Relaxed point defects in BiTeSe (C2/m)

Each is one defect in a periodic cell, named by the atoms that it adds and removes. Nearby atoms may have rearranged, and its site needn't be the most stable one. Unless it was free, the lattice is the bulk crystal's, which may come from another functional.

One Bi vacancy (Bi19Se20Te20), relaxed in r2SCAN+rVV10:
59
Lattice="-3.1048 0 11.4869 7.9727 -10.8336 -0.1832 19.0503 0 -11.8533" pbc="T T T"
Bi 21.358 -4.4 -10.502
Se 23.173 -6.649 -10.369
Te 19.125 -1.984 -10.447
Se 21.175 -8.714 -7.731
Te 17.799 -6.517 -7.625
Te 17.567 -2.17 -7.455
Bi 15.204 -0.091 -7.45
Bi 15.326 -4.414 -7.424
Bi 19.654 -4.276 -4.716
Te 17.441 -2.043 -4.653
Te 17.225 -10.732 -4.597
Se 21.546 -10.727 -4.589
Bi 19.484 -8.557 -4.636
Se 21.636 -6.47 -4.624
Te 17.245 -6.336 -4.596
Se 13.768 -8.518 -4.517
Se 13.665 -4.18 -4.444
Bi 11.542 -2.042 -4.446
Bi 21.606 -10.751 -1.889
Se 11.826 -10.733 -1.899
Te 16.201 -10.732 -1.894
Se 19.67 -8.506 -1.944
Te 16.155 -6.367 -1.89
Bi 13.911 -8.592 -1.808
Se 11.786 -6.484 -1.849
Bi 13.786 -4.338 -1.757
Te 8.162 -4.242 -1.783
Se 11.698 -2.114 -1.758
Te 15.989 -2.046 -1.761
Bi 5.887 -2.007 -1.655
Bi 17.889 -8.734 1.039
Te 15.69 -6.5 1.109
Te 8.081 -8.902 1.242
Bi 10.409 -6.603 1.19
Se 12.198 -8.803 1.26
Se 12.217 -4.363 1.336
Bi 10.023 -2.272 1.253
Te 7.732 -0.14 1.324
Se 12.006 -0.105 1.334
Te 7.774 -4.598 1.355
Se 4.173 -2.228 1.433
Se 1.806 -0.04 1.651
Bi 12.597 -8.612 3.891
Se 10.345 -6.647 3.902
Te 6.68 -4.596 3.939
Bi 4.607 -2.45 4.041
Se 10.153 -2.351 3.96
Te 6.728 -0.139 4.042
Se 2.284 -4.379 4.067
Te 6.446 -8.796 4.194
Bi 4.121 -6.624 4.2
Bi 8.689 -10.741 6.917
Bi 8.604 -6.411 6.944
Te 6.347 -8.618 6.995
Te 6.197 -4.282 7.147
Se 2.676 -2.107 7.128
Se 0.722 -4.182 9.832
Te 4.944 -8.644 9.932
Bi 2.698 -6.35 9.928
